Relaxed surfaces of Mg3Ga2Se6 (C2)

Miller indices refer to the conventional cell with roughly a = 12.8 Å, b = 5.7 Å, c = 8.1 Å, beta = 108.4°. A slab's termination, or an adsorbate's site, needn't be the most stable one. Unless it was free, the lattice is the bulk crystal's, which may come from another functional.

A (001) slab (4 Ga, 6 Mg and 12 Se atoms), relaxed in r2SCAN:
22
Lattice="5.744 0 0 -2.872 6.5819 0 0 0 28.4544" pbc="T T F"
Se -1.126 4.77 7.204
Se 1.4 2.079 8.262
Ga -0.406 6.58 8.353
Mg 2.891 4.086 8.9
Se 1.471 6.128 9.818
Mg 0.075 1.63 10.433
Se 4.198 3.541 11.127
Mg 0.021 5.471 11.889
Se 1.447 0.89 12.461
Ga 2.839 2.732 13.015
Se 1.553 4.647 13.777
Se 4.425 1.935 14.677
Ga -0.033 3.85 15.439
Se -1.426 5.692 15.994
Mg 2.893 1.111 16.565
Se 1.326 3.041 17.328
Mg 2.947 4.952 18.021
Se 4.343 0.454 18.636
Mg 0.019 2.496 19.554
Ga 2.466 0.002 20.102
Se -1.472 4.503 20.192
Se 1.746 1.812 21.251

A (100) slab (4 Ga, 6 Mg and 12 Se atoms), relaxed in r2SCAN:
22
Lattice="5.744 0 0 0 8.1157 0 0 0 24.621" pbc="T T F"
Se 4.073 7.826 6.511
Se 4.321 3.961 7.078
Mg 3.165 1.734 7.646
Ga 3.195 6.006 7.56
Se 1.377 6.232 9.051
Mg 0.077 4.037 9.178
Se 1.386 1.863 9.427
Se 4.328 0.262 11.225
Mg 2.744 6.324 11.191
Ga 2.759 2.129 11.348
Se 4.181 4.153 11.297
Ga 5.631 0.301 13.273
Se 1.309 6.393 13.324
Se 1.456 2.168 13.396
Mg 5.616 4.222 13.43
Se 4.258 0.567 15.194
Mg 2.949 6.509 15.443
Se 4.249 4.313 15.57
Mg 0.293 0.696 16.975
Ga 0.323 4.539 17.061
Se 1.449 6.585 17.543
Se 1.201 2.72 18.11
